Relaxed point defects in HfW2O8 (P2/c)

Each is one defect in a periodic cell, named by the atoms that it adds and removes. Nearby atoms may have rearranged, and its site needn't be the most stable one. Unless it was free, the lattice is the bulk crystal's, which may come from another functional.

Hf in place of one O atom (Hf9O63W16, charge +2), loosely relaxed in r2SCAN:
88
Lattice="0.0897 5.8645 9.5451 -0.0897 5.8645 -9.5451 -9.8925 5.8645 -0.0099" pbc="T T T"
Hf -1.64 6.685 -7.311
O -0.982 8.279 -6.294
O -3.252 6.904 -6.122
O -0.811 5.271 -6.008
O -5.721 11.228 -5.909
O -5.471 8.233 -5.816
O -7.837 9.494 -5.827
W -1.402 3.946 -4.947
W -6.381 9.896 -4.911
W -3.942 7.755 -4.662
W -8.762 13.733 -4.3
O -2.285 8.227 -4.113
O -4.605 9.474 -3.889
O -9.619 9.44 -3.812
O -7.197 8.263 -3.733
O -2.181 4.914 -3.63
O -7.084 10.87 -3.56
O -4.474 6.561 -3.483
O -9.497 12.293 -3.52
Hf -3.532 10.734 -2.501
Hf -3.827 4.925 -2.386
Hf -8.757 10.749 -2.418
O -0.65 4.963 -1.326
O -3.102 12.34 -1.272
O -0.326 2.347 -1.164
O -5.335 10.799 -1.247
O -8.064 12.301 -1.173
O -2.975 3.56 -1.096
O -5.463 4.912 -1.137
O -3.177 6.444 -1.114
O -0.359 10.785 -1.112
O -5.336 14.023 -1.066
O -7.9 6.589 -1.048
O -0.269 8.124 -1.034
O -2.845 9.324 -1.04
O -7.794 9.451 -1.026
O -5.319 8.173 -0.919
O -7.803 15.295 -0.899
W -8.753 7.914 -0.242
W -3.853 13.571 -0.223
W -3.767 7.756 -0.057
W -8.686 13.586 -0.103
W -1.412 4.001 -0.026
W -1.158 9.701 0.102
W -6.042 9.872 0.08
W -6.155 3.958 0.242
O -2.146 2.288 0.815
O -9.649 9.642 0.822
O -2.083 8.03 1.017
O -7.04 13.999 1.043
O -4.644 3.495 1.061
O -1.979 5.193 1.141
O -4.62 9.478 1.065
O -1.992 10.963 1.072
O -4.514 12.586 1.134
O -9.628 15.198 1.094
O -7.247 8.346 1.194
O -6.829 11.091 1.183
O -9.423 12.584 1.214
O -6.812 5.272 1.266
O -4.558 6.859 1.309
O -9.536 7.133 1.266
Hf -6.171 12.618 2.388
Hf -1.142 6.648 2.473
Hf -6.228 6.916 2.454
Hf -8.973 8.976 2.594
O -0.359 4.852 3.399
O -8.047 7.274 3.542
O -2.844 6.687 3.575
O -7.84 12.7 3.574
O -2.761 9.345 3.674
O -7.538 9.814 3.685
O -5.392 11.212 3.717
O -0.373 8.084 3.792
O -5.303 8.196 3.802
W -6.098 9.915 4.772
W -0.802 3.615 4.85
W -3.612 7.713 4.865
W -8.594 13.646 4.925
O -2.156 8.156 5.789
O -4.485 9.425 5.794
O -4.268 6.431 5.907
O -7.023 8.387 5.875
O -1.825 4.814 5.987
O -9.161 12.359 6.016
O -6.757 10.968 6.082
O -9.31 9.55 6.152
Hf -8.391 10.889 7.348

Hf in place of one O atom (Hf9O63W16, charge +4), loosely relaxed in r2SCAN:
88
Lattice="0.0897 5.8645 9.5451 -0.0897 5.8645 -9.5451 -9.8925 5.8645 -0.0099" pbc="T T T"
Hf -1.305 6.86 -7.187
O -5.563 11.137 -5.974
O -7.953 12.576 -5.971
O -0.66 5.274 -5.936
O -2.904 6.726 -5.851
O -0.419 8.136 -5.782
O -5.41 8.209 -5.767
O -7.746 9.484 -5.794
O -2.833 9.279 -5.742
W -1.352 3.991 -4.929
W -6.259 9.889 -4.914
W -3.826 7.685 -4.681
W -8.629 13.61 -4.675
O -4.623 9.417 -3.756
O -9.586 9.475 -3.767
O -7.226 8.27 -3.658
O -2.041 10.654 -3.553
O -6.99 10.919 -3.584
O -2.029 5.12 -3.502
O -4.287 6.457 -3.485
O -9.464 12.365 -3.518
Hf -3.856 4.671 -2.41
Hf -1.305 6.803 -2.406
Hf -8.55 10.603 -2.391
Hf -3.736 10.72 -2.411
O -0.509 5.148 -1.313
O -5.41 5.038 -1.201
O -8.076 6.469 -1.202
O -2.948 6.482 -1.239
O -0.325 8.045 -1.167
O -0.517 10.741 -1.231
O -5.377 10.755 -1.176
O -8.047 12.328 -1.203
O -3.105 12.335 -1.169
O -0.193 2.488 -1.115
O -2.811 3.594 -1.012
O -5.228 8.103 -1.041
O -2.841 9.349 -1.037
O -7.712 9.426 -0.979
O -7.821 15.295 -1.033
W -8.67 7.782 -0.169
W -3.732 13.659 -0.162
W -3.798 7.736 -0.093
W -8.609 13.625 -0.136
W -6.135 4.01 0.118
W -1.16 4.002 0.129
W -1.244 9.82 0.141
W -6.092 9.817 0.181
O -7.011 14.008 0.931
O -9.617 15.2 0.929
O -2.04 2.368 0.971
O -4.671 3.612 1.026
O -2.09 8.134 0.988
O -7.029 8.151 0.991
O -4.587 9.332 1.044
O -9.562 9.526 0.995
O -1.827 5.304 1.132
O -6.849 5.25 1.177
O -4.478 6.712 1.2
O -9.464 6.867 1.167
O -6.752 11.107 1.205
O -1.855 11.109 1.2
O -9.372 12.666 1.173
O -4.46 12.751 1.226
Hf -6.181 6.815 2.38
Hf -1.171 6.873 2.392
Hf -6.163 12.722 2.389
O -0.598 5.231 3.544
O -2.833 6.865 3.579
O -5.563 11.126 3.581
O -7.845 12.76 3.556
O -7.737 9.331 3.711
O -2.75 9.508 3.735
O -5.304 8.149 3.755
O -0.377 8.233 3.803
W -1.233 3.929 4.582
W -6.242 9.821 4.583
W -3.654 7.773 4.894
W -8.573 13.684 4.936
O -4.629 9.414 5.721
O -7.102 8.12 5.808
O -9.521 9.349 5.776
O -4.242 6.46 5.934
O -2.262 8.361 5.881
O -6.972 10.755 5.935
O -9.239 12.355 5.926
Hf -8.644 10.755 7.137
O -5.078 8.272 8.428

Hf in place of one O atom (Hf9O63W16, charge +6), loosely relaxed in r2SCAN:
88
Lattice="0.0897 5.8645 9.5451 -0.0897 5.8645 -9.5451 -9.8925 5.8645 -0.0099" pbc="T T T"
Hf -1.331 6.834 -7.14
O -3.124 6.735 -6.024
O -5.486 11.079 -6.045
O -7.867 12.551 -5.978
O -0.698 5.312 -5.898
O -5.566 8.104 -5.822
O -7.775 9.534 -5.799
O -0.412 8.14 -5.708
O -2.69 9.043 -5.287
W -1.406 4.014 -4.915
W -4.04 7.751 -4.877
W -6.297 9.973 -4.924
W -8.576 13.567 -4.714
O -4.67 9.409 -3.808
O -9.679 9.523 -3.752
O -6.93 11.138 -3.693
O -4.27 6.595 -3.563
O -9.439 12.355 -3.558
O -2.066 5.184 -3.503
O -7.401 8.597 -3.514
O -1.993 10.704 -3.506
Hf -8.358 10.417 -2.476
Hf -3.863 4.704 -2.407
Hf -3.763 10.784 -2.394
Hf -1.048 6.47 -2.185
O -0.331 4.927 -1.262
O -2.91 6.512 -1.318
O -0.479 10.762 -1.255
O -5.412 5.066 -1.204
O -0.34 8.057 -1.167
O -5.461 10.711 -1.245
O -8.09 12.296 -1.242
O -3.147 12.338 -1.165
O -8.009 6.457 -1.13
O -5.233 8.096 -1.071
O -2.854 9.394 -1.063
O -7.807 15.29 -1.05
O -0.238 2.352 -0.999
O -2.82 3.61 -1.007
O -7.756 9.341 -0.912
W -3.766 7.753 -0.164
W -8.606 13.617 -0.177
W -3.795 13.674 -0.17
W -8.683 7.714 -0.069
W -6.14 4.02 0.11
W -1.227 9.849 0.104
W -1.154 3.869 0.213
W -6.098 9.75 0.155
O -2.09 8.151 0.948
O -7.02 14.016 0.899
O -9.621 15.197 0.909
O -2.107 2.355 1.033
O -4.673 3.605 1.011
O -7.002 8.112 1.025
O -4.58 9.333 1.009
O -1.747 5.3 1.091
O -4.411 6.71 1.138
O -9.574 9.419 1.111
O -6.837 5.249 1.181
O -6.852 11.015 1.16
O -1.834 11.128 1.181
O -9.333 12.67 1.179
O -4.583 12.746 1.171
O -9.451 6.789 1.268
Hf -6.081 6.806 2.348
Hf -1.177 6.925 2.326
Hf -6.312 12.6 2.267
O -0.616 5.278 3.548
O -5.593 11.118 3.541
O -2.812 6.893 3.565
O -7.852 12.803 3.637
O -5.29 8.154 3.747
O -7.753 9.328 3.714
O -2.771 9.525 3.704
O -0.381 8.254 3.821
W -6.25 9.827 4.578
W -1.029 4.019 4.709
W -3.653 7.797 4.87
W -8.644 13.762 4.935
O -4.622 9.453 5.701
O -7.084 8.144 5.798
O -9.446 9.436 5.798
O -4.229 6.472 5.903
O -2.274 8.415 5.873
O -6.946 10.809 5.913
O -9.21 12.433 5.964
Hf -8.548 10.821 7.192
O -5.102 8.292 8.386

Hf in place of one O atom (Hf9O63W16, charge -2), loosely relaxed in r2SCAN:
88
Lattice="0.0897 5.8645 9.5451 -0.0897 5.8645 -9.5451 -9.8925 5.8645 -0.0099" pbc="T T T"
Hf -1.584 6.712 -7.32
O -0.7 5.187 -6.161
O -0.971 8.219 -6.148
O -3.217 6.885 -6.049
O -5.465 8.199 -5.761
O -7.846 9.456 -5.84
O -5.783 11.214 -5.846
W -6.447 9.883 -4.835
W -3.948 7.705 -4.609
W -8.722 13.771 -4.244
O -2.316 8.236 -4.012
O -2.146 4.991 -3.92
O -9.646 9.429 -3.851
O -7.239 8.221 -3.754
O -4.655 9.448 -3.835
O -1.944 10.683 -3.494
O -7.224 10.818 -3.527
O -9.477 12.329 -3.49
O -4.401 6.479 -3.44
Hf -3.578 10.72 -2.478
Hf -3.373 4.899 -2.329
Hf -8.982 10.706 -2.306
O -1.037 4.919 -1.654
O -0.582 2.081 -1.361
O -5.286 4.868 -1.167
O -5.364 10.775 -1.241
O -3.158 12.271 -1.225
O -3.041 3.371 -1.126
O -3.162 6.506 -1.103
O -7.727 9.508 -1.089
O -0.44 10.788 -1.1
O -8.182 12.282 -1.107
O -8.153 6.719 -1.045
O -0.284 8.159 -0.996
O -2.865 9.332 -1.028
O -5.407 13.956 -1.007
O -5.329 8.148 -0.925
O -7.797 15.349 -0.878
W -1.172 3.684 -0.196
W -9.019 8.261 -0.24
W -3.874 13.549 -0.202
W -3.801 7.768 -0.014
W -8.692 13.626 -0.041
W -1.188 9.705 0.12
W -6.095 9.838 0.08
W -6.098 3.984 0.158
O -2.188 2.208 0.852
O -2.095 8.025 1.019
O -4.618 9.449 1.04
O -9.479 9.899 0.963
O -4.66 3.456 1.078
O -1.914 5.063 1.077
O -2.021 10.957 1.111
O -7.052 14 1.06
O -9.633 15.243 1.105
O -6.748 5.295 1.217
O -6.781 11.107 1.194
O -4.497 12.573 1.211
O -4.55 6.842 1.349
O -7.185 8.369 1.258
O -9.44 12.65 1.271
O -9.585 7.282 1.38
Hf -1.281 6.376 2.284
Hf -6.146 12.621 2.412
Hf -6.277 6.922 2.453
Hf -8.977 8.966 2.637
O -0.368 4.792 3.489
O -7.845 12.659 3.55
O -2.844 6.631 3.594
O -8.004 7.239 3.611
O -2.743 9.273 3.556
O -0.356 8.058 3.746
O -5.28 8.182 3.827
O -7.539 9.747 3.811
O -5.445 11.208 3.772
W -1.255 9.745 4.427
W -3.604 7.72 4.834
W -0.797 3.603 4.947
W -6.086 9.924 4.92
W -8.64 13.613 4.871
O -2.151 8.218 5.747
O -4.418 9.478 5.811
O -4.246 6.455 5.922
O -9.227 12.321 5.931
O -6.95 8.405 5.97
O -9.286 9.581 6.214
O -6.786 11.007 6.165
Hf -8.425 11.065 7.454

Hf in place of one O atom (Hf9O63W16, charge -4), loosely relaxed in r2SCAN:
88
Lattice="0.0897 5.8645 9.5451 -0.0897 5.8645 -9.5451 -9.8925 5.8645 -0.0099" pbc="T T T"
Hf -1.589 7.1 -7.042
O -2.552 8.755 -6.067
O -0.745 5.322 -5.993
O -3.206 6.426 -5.892
O -7.756 9.391 -5.856
O -5.669 11.142 -5.945
O -5.386 8.099 -5.798
W -1.329 3.97 -4.999
W -6.279 9.8 -4.912
W -3.738 7.659 -4.665
W -8.882 13.832 -4.562
O -9.553 9.446 -3.867
O -4.58 9.406 -3.871
O -7.157 8.177 -3.768
O -2.092 4.913 -3.652
O -2.222 8.034 -3.739
O -7.01 10.771 -3.593
O -9.384 12.333 -3.631
O -4.42 6.503 -3.474
Hf -3.481 10.678 -2.568
Hf -8.792 10.854 -2.461
Hf -3.589 5 -2.279
O -0.567 4.869 -1.451
O -5.343 10.84 -1.298
O -3.099 12.274 -1.276
O -7.695 9.407 -1.152
O -8.079 12.353 -1.168
O -0.472 2.299 -1.08
O -3.038 3.394 -1.128
O -5.334 4.872 -1.141
O -3.067 6.544 -1.089
O -8.054 6.579 -1.059
O -0.463 10.86 -1.117
O -5.248 8.196 -0.95
O -0.284 8.231 -0.978
O -2.793 9.447 -0.981
O -5.379 13.953 -1.04
O -7.805 15.34 -0.939
W -8.814 8.031 -0.243
W -3.868 13.488 -0.218
W -8.688 13.659 -0.107
W -1.47 3.969 -0.032
W -3.703 7.845 0.005
W -6.046 9.85 -0.017
W -6.137 3.937 0.188
W -1.181 9.862 0.243
O -9.474 9.835 0.647
O -2.271 2.282 0.863
O -4.605 9.497 1.021
O -7.051 14.003 1.033
O -4.674 3.441 1.065
O -2.051 8.194 1.08
O -7.15 8.324 1.136
O -9.566 15.328 1.102
O -1.964 5.204 1.188
O -6.759 5.276 1.216
O -6.851 11.03 1.157
O -1.813 11.207 1.219
O -4.523 12.526 1.186
O -9.436 12.67 1.222
O -4.502 6.864 1.304
O -9.607 7.338 1.372
Hf -8.872 9.122 2.418
Hf -1.116 6.533 2.472
Hf -6.197 6.893 2.453
Hf -6.115 12.475 2.465
O -0.296 4.836 3.297
O -7.921 7.228 3.411
O -7.866 12.632 3.528
O -2.799 6.705 3.574
O -0.337 8.114 3.737
O -2.72 9.358 3.662
O -5.61 11.027 3.718
O -5.222 8.142 3.799
O -7.688 9.637 3.915
W -0.942 3.436 4.598
W -3.568 7.745 4.861
W -8.564 13.653 4.859
W -6.154 9.769 5.041
O -1.938 4.772 5.804
O -2.091 8.172 5.772
O -4.217 6.449 5.902
O -6.97 8.322 5.867
O -4.42 9.438 5.851
O -9.389 9.541 6.039
O -9.217 12.397 5.96
O -6.812 10.964 6.225
Hf -8.58 10.921 7.301

Hf in place of one O atom (Hf9O63W16, charge +3, atomic moments summing to 0.9 μB), loosely relaxed in r2SCAN:
88
Lattice="0.0897 5.8645 9.5451 -0.0897 5.8645 -9.5451 -9.8925 5.8645 -0.0099" pbc="T T T"
Hf -1.63 6.693 -7.311
O -1 8.322 -6.306
O -3.245 6.898 -6.107
O -0.801 5.288 -6.005
O -5.72 11.222 -5.904
O -5.471 8.23 -5.812
O -7.835 9.486 -5.829
W -1.389 3.96 -4.948
W -6.389 9.896 -4.902
W -3.952 7.755 -4.674
W -8.643 13.72 -4.263
O -2.3 8.27 -4.126
O -4.615 9.472 -3.88
O -9.616 9.446 -3.809
O -7.206 8.262 -3.727
O -2.163 4.926 -3.629
O -7.099 10.879 -3.562
O -4.474 6.547 -3.505
O -9.457 12.337 -3.489
Hf -3.564 10.74 -2.487
Hf -3.804 4.925 -2.383
Hf -8.755 10.73 -2.399
O -0.648 4.961 -1.314
O -3.108 12.334 -1.264
O -0.321 2.339 -1.16
O -5.463 4.915 -1.163
O -5.343 10.795 -1.243
O -8.069 12.294 -1.163
O -2.966 3.565 -1.086
O -3.173 6.456 -1.121
O -7.908 6.569 -1.06
O -0.382 10.784 -1.133
O -5.333 14.024 -1.072
O -0.287 8.121 -1.025
O -2.858 9.329 -1.04
O -7.795 9.44 -1.021
O -5.334 8.168 -0.919
O -7.814 15.29 -0.919
W -8.748 7.9 -0.248
W -3.853 13.575 -0.221
W -3.781 7.764 -0.074
W -8.696 13.587 -0.107
W -1.408 4.003 -0.008
W -1.166 9.71 0.103
W -6.05 9.874 0.093
W -6.155 3.966 0.218
O -2.143 2.289 0.817
O -9.64 9.633 0.838
O -4.65 3.508 1.049
O -2.089 8.042 1.024
O -7.048 14.013 1.032
O -4.625 9.477 1.066
O -1.995 10.973 1.072
O -4.519 12.599 1.141
O -9.635 15.213 1.09
O -1.968 5.199 1.156
O -6.812 5.276 1.247
O -7.25 8.336 1.202
O -6.837 11.09 1.195
O -9.42 12.592 1.223
O -4.549 6.858 1.305
O -9.531 7.131 1.276
Hf -1.174 6.725 2.438
Hf -6.205 6.893 2.442
Hf -6.196 12.653 2.36
Hf -8.967 8.931 2.589
O -0.361 4.882 3.439
O -2.845 6.685 3.586
O -8.053 7.241 3.557
O -7.839 12.69 3.581
O -2.748 9.346 3.676
O -7.549 9.746 3.727
O -5.389 11.224 3.688
O -0.364 8.098 3.79
O -5.303 8.203 3.801
W -6.048 9.926 4.729
W -0.842 3.686 4.831
W -3.598 7.716 4.877
W -8.598 13.639 4.923
O -2.147 8.158 5.798
O -4.465 9.442 5.778
O -4.268 6.438 5.919
O -6.928 8.278 5.891
O -1.83 4.844 5.972
O -9.171 12.341 6.002
O -6.796 10.879 6.061
O -9.341 9.465 6.151
Hf -8.427 10.883 7.342

Hf in place of one O atom (Hf9O63W16, charge +1, atomic moments summing to 1 μB), loosely relaxed in r2SCAN:
88
Lattice="0.0897 5.8645 9.5451 -0.0897 5.8645 -9.5451 -9.8925 5.8645 -0.0099" pbc="T T T"
Hf -1.637 6.699 -7.324
O -0.992 8.302 -6.301
O -3.237 6.872 -6.1
O -0.791 5.266 -6.027
O -5.727 11.223 -5.91
O -5.461 8.215 -5.813
O -7.837 9.483 -5.828
W -1.383 3.945 -4.968
W -6.388 9.897 -4.893
W -3.942 7.734 -4.658
W -8.742 13.751 -4.311
O -2.285 8.23 -4.107
O -4.608 9.462 -3.889
O -9.616 9.436 -3.825
O -2.156 4.929 -3.657
O -7.188 8.25 -3.743
O -7.086 10.857 -3.557
O -4.456 6.544 -3.473
O -9.479 12.31 -3.542
Hf -3.539 10.72 -2.509
Hf -3.741 4.911 -2.357
Hf -8.829 10.77 -2.386
O -0.608 4.918 -1.337
O -5.346 10.791 -1.258
O -3.116 12.305 -1.275
O -0.363 2.317 -1.151
O -5.439 4.899 -1.154
O -8.054 12.325 -1.175
O -3.022 3.494 -1.105
O -3.159 6.449 -1.098
O -7.767 9.433 -1.065
O -0.367 10.798 -1.11
O -5.38 13.998 -1.057
O -7.923 6.611 -1.043
O -0.274 8.142 -1.033
O -2.841 9.324 -1.041
O -5.306 8.166 -0.933
O -7.812 15.312 -0.903
W -8.781 7.956 -0.243
W -3.88 13.539 -0.239
W -8.686 13.595 -0.101
W -1.459 3.974 0.038
W -3.769 7.762 -0.048
W -1.157 9.705 0.099
W -6.054 9.862 0.067
W -6.153 3.962 0.223
O -2.211 2.232 0.828
O -9.538 9.694 0.791
O -2.079 8.032 1.024
O -4.619 9.47 1.048
O -7.054 14.008 1.047
O -4.66 3.483 1.059
O -1.992 10.958 1.08
O -4.529 12.574 1.149
O -9.627 15.209 1.095
O -2.002 5.159 1.237
O -6.803 5.28 1.25
O -7.223 8.344 1.192
O -6.818 11.091 1.172
O -9.426 12.593 1.211
O -4.557 6.859 1.314
O -9.538 7.157 1.278
Hf -6.174 12.62 2.388
Hf -1.151 6.634 2.462
Hf -6.232 6.916 2.457
Hf -8.973 9.01 2.561
O -0.332 4.869 3.414
O -8.045 7.288 3.53
O -2.841 6.694 3.586
O -7.848 12.689 3.57
O -2.754 9.344 3.668
O -7.532 9.805 3.692
O -5.401 11.215 3.72
O -0.369 8.083 3.782
O -5.298 8.198 3.806
W -0.817 3.629 4.843
W -6.095 9.92 4.792
W -3.61 7.723 4.87
W -8.593 13.65 4.918
O -2.153 8.168 5.791
O -4.474 9.445 5.798
O -4.265 6.436 5.909
O -7.004 8.41 5.889
O -1.833 4.827 5.995
O -9.173 12.375 6.017
O -9.309 9.575 6.136
O -6.773 10.986 6.079
Hf -8.394 10.916 7.354

Hf in place of one O atom (Hf9O63W16, charge +5, atomic moments summing to 0.8 μB), loosely relaxed in r2SCAN:
88
Lattice="0.0897 5.8645 9.5451 -0.0897 5.8645 -9.5451 -9.8925 5.8645 -0.0099" pbc="T T T"
Hf -1.344 6.827 -7.146
O -5.493 11.112 -6.039
O -7.891 12.575 -5.971
O -0.667 5.282 -5.925
O -2.972 6.712 -5.91
O -7.763 9.537 -5.782
O -0.42 8.129 -5.727
O -5.522 8.18 -5.733
O -2.75 9.177 -5.575
W -1.404 4.017 -4.925
W -6.269 9.973 -4.925
W -3.956 7.697 -4.768
W -8.599 13.585 -4.691
O -4.664 9.435 -3.784
O -9.693 9.514 -3.763
O -6.923 11.116 -3.66
O -9.44 12.345 -3.551
O -2.073 5.162 -3.511
O -4.36 6.479 -3.539
O -7.43 8.593 -3.489
O -2.022 10.619 -3.532
Hf -8.378 10.416 -2.485
Hf -3.895 4.71 -2.412
Hf -3.751 10.744 -2.413
Hf -1.094 6.513 -2.213
O -0.36 4.972 -1.283
O -2.933 6.508 -1.308
O -0.496 10.745 -1.255
O -5.434 5.054 -1.195
O -8.042 6.447 -1.16
O -0.33 8.043 -1.158
O -5.427 10.737 -1.207
O -8.067 12.289 -1.227
O -3.135 12.346 -1.18
O -5.244 8.108 -1.071
O -2.857 9.382 -1.05
O -0.213 2.397 -1.03
O -2.823 3.606 -1.012
O -7.818 15.283 -1.044
O -7.743 9.382 -0.898
W -3.791 7.755 -0.155
W -8.593 13.598 -0.161
W -3.772 13.68 -0.189
W -8.667 7.721 -0.092
W -6.155 4.016 0.124
W -1.229 9.83 0.113
W -1.145 3.884 0.195
W -6.102 9.799 0.178
O -7.014 14.006 0.921
O -9.62 15.191 0.919
O -2.078 2.355 1.007
O -4.681 3.613 1.015
O -7.011 8.129 1.018
O -2.097 8.143 0.952
O -4.588 9.328 1.023
O -1.758 5.299 1.086
O -4.44 6.711 1.144
O -9.568 9.442 1.096
O -6.855 5.253 1.187
O -9.453 6.806 1.236
O -6.792 11.082 1.199
O -1.841 11.114 1.18
O -9.347 12.659 1.178
O -4.507 12.766 1.202
Hf -1.185 6.915 2.331
Hf -6.198 12.674 2.342
Hf -6.111 6.819 2.357
O -0.598 5.293 3.533
O -2.823 6.877 3.557
O -5.569 11.117 3.556
O -7.811 12.819 3.638
O -5.296 8.152 3.749
O -7.743 9.336 3.708
O -2.773 9.512 3.703
O -0.376 8.242 3.814
W -1.117 3.989 4.603
W -6.247 9.825 4.579
W -3.651 7.783 4.872
W -8.637 13.757 4.93
O -4.627 9.424 5.713
O -7.096 8.151 5.808
O -9.486 9.403 5.762
O -4.224 6.463 5.91
O -2.261 8.384 5.86
O -6.955 10.794 5.919
O -9.207 12.415 5.945
Hf -8.594 10.779 7.155
O -5.109 8.28 8.401

Hf in place of one O atom (Hf9O63W16, charge -1, atomic moments summing to 0.9 μB), loosely relaxed in r2SCAN:
88
Lattice="0.0897 5.8645 9.5451 -0.0897 5.8645 -9.5451 -9.8925 5.8645 -0.0099" pbc="T T T"
Hf -1.618 6.685 -7.305
O -0.985 8.216 -6.159
O -0.785 5.22 -6.042
O -3.241 6.851 -6.049
O -7.832 9.492 -5.873
O -5.694 11.182 -5.935
O -5.454 8.198 -5.795
W -1.383 3.891 -5
W -6.39 9.876 -4.924
W -3.946 7.711 -4.618
W -8.723 13.816 -4.287
O -2.312 8.214 -4.018
O -4.623 9.448 -3.87
O -7.223 8.268 -3.777
O -9.607 9.461 -3.833
O -2.157 4.903 -3.686
O -7.069 10.881 -3.595
O -4.475 6.504 -3.464
O -1.953 10.669 -3.486
O -9.445 12.352 -3.538
Hf -3.595 10.726 -2.47
Hf -8.771 10.789 -2.439
Hf -3.677 4.869 -2.334
O -0.633 4.928 -1.431
O -0.547 2.157 -1.347
O -5.38 10.746 -1.247
O -8.07 12.341 -1.163
O -3.167 12.303 -1.238
O -3.01 3.465 -1.107
O -5.418 4.901 -1.146
O -3.151 6.458 -1.137
O -7.801 9.522 -1.051
O -0.439 10.775 -1.097
O -8.128 6.705 -1.042
O -0.285 8.142 -1.014
O -2.876 9.319 -1.032
O -5.382 14.008 -1.023
O -5.332 8.134 -0.94
O -7.824 15.34 -0.877
W -1.168 3.729 -0.157
W -8.995 8.181 -0.197
W -3.863 13.585 -0.205
W -3.793 7.738 -0.066
W -8.689 13.616 -0.08
W -1.191 9.689 0.126
W -6.095 9.822 0.097
W -6.154 3.971 0.219
O -2.192 2.214 0.866
O -2.098 8.008 1.003
O -4.625 9.441 1.041
O -9.474 9.857 0.96
O -4.669 3.494 1.08
O -1.923 5.052 1.117
O -2.027 10.938 1.119
O -7.052 14.005 1.058
O -9.644 15.225 1.107
O -7.181 8.348 1.238
O -6.801 11.093 1.187
O -9.43 12.621 1.231
O -4.516 12.599 1.181
O -6.812 5.283 1.251
O -4.552 6.831 1.305
O -9.592 7.214 1.383
Hf -1.264 6.404 2.279
Hf -6.252 6.921 2.448
Hf -6.156 12.594 2.407
Hf -8.99 8.926 2.627
O -0.37 4.796 3.485
O -7.85 12.682 3.544
O -2.84 6.637 3.575
O -7.988 7.229 3.589
O -2.774 9.31 3.645
O -5.479 11.166 3.74
O -0.369 8.099 3.784
O -5.287 8.167 3.815
O -7.598 9.714 3.834
W -3.611 7.691 4.827
W -0.826 3.621 4.926
W -6.128 9.902 4.913
W -8.635 13.638 4.873
O -2.167 8.153 5.767
O -4.472 9.44 5.814
O -4.271 6.428 5.906
O -9.21 12.358 5.949
O -6.953 8.417 5.983
O -6.794 11.022 6.141
O -9.287 9.621 6.165
Hf -8.43 11.047 7.448

Hf in place of one O atom (Hf9O63W16, charge -3, atomic moments summing to 1 μB), loosely relaxed in r2SCAN:
88
Lattice="0.0897 5.8645 9.5451 -0.0897 5.8645 -9.5451 -9.8925 5.8645 -0.0099" pbc="T T T"
Hf -1.644 6.711 -7.28
O -0.695 5.176 -6.17
O -0.932 8.204 -6.156
O -3.2 6.902 -6.068
O -5.777 11.221 -5.855
O -5.501 8.225 -5.771
O -7.864 9.463 -5.84
W -6.452 9.893 -4.845
W -4.016 7.687 -4.556
W -8.735 13.8 -4.258
O -2.302 8.269 -4.018
O -2.139 4.99 -3.928
O -9.649 9.429 -3.853
O -7.243 8.228 -3.755
O -4.69 9.476 -3.822
O -7.229 10.823 -3.527
O -9.47 12.333 -3.515
O -4.424 6.421 -3.407
Hf -3.562 10.703 -2.505
Hf -3.356 4.911 -2.332
Hf -8.983 10.718 -2.318
O -1.041 4.924 -1.662
O -0.585 2.089 -1.366
O -5.276 4.864 -1.156
O -5.363 10.78 -1.247
O -3.162 12.263 -1.239
O -3.041 3.367 -1.137
O -3.154 6.512 -1.099
O -7.734 9.517 -1.084
O -0.437 10.79 -1.095
O -8.183 12.282 -1.107
O -8.157 6.725 -1.048
O -0.272 8.161 -0.993
O -2.855 9.334 -1.036
O -5.408 13.96 -1.011
O -5.328 8.151 -0.924
O -7.792 15.352 -0.875
W -1.179 3.681 -0.201
W -9.026 8.26 -0.233
W -3.869 13.543 -0.214
W -3.798 7.776 -0.013
W -8.682 13.624 -0.029
W -1.182 9.701 0.123
W -6.096 9.848 0.075
W -6.09 3.975 0.161
O -2.193 2.204 0.845
O -2.091 8.026 1.017
O -4.611 9.454 1.031
O -9.49 9.897 0.969
O -4.653 3.445 1.08
O -1.925 5.063 1.069
O -2.016 10.948 1.109
O -7.047 13.992 1.06
O -9.623 15.238 1.107
O -6.74 5.292 1.216
O -6.776 11.112 1.193
O -4.499 12.558 1.184
O -4.541 6.843 1.346
O -7.177 8.377 1.257
O -9.443 12.644 1.273
O -9.587 7.285 1.37
Hf -1.273 6.346 2.296
Hf -6.278 6.925 2.454
Hf -6.096 12.606 2.451
Hf -8.969 8.95 2.635
O -0.399 4.784 3.494
O -2.741 9.27 3.549
O -7.837 12.657 3.544
O -2.842 6.628 3.585
O -7.974 7.233 3.602
O -0.355 8.054 3.741
O -5.267 8.176 3.817
O -5.464 11.177 3.773
O -7.565 9.736 3.854
W -1.252 9.742 4.421
W -3.604 7.72 4.825
W -8.634 13.614 4.861
W -0.827 3.573 4.961
W -6.103 9.902 4.968
O -2.147 8.218 5.738
O -4.413 9.468 5.815
O -4.245 6.458 5.915
O -9.22 12.331 5.931
O -1.838 4.873 6.043
O -6.933 8.421 5.986
O -9.285 9.605 6.209
O -6.782 11.032 6.186
Hf -8.425 11.066 7.455
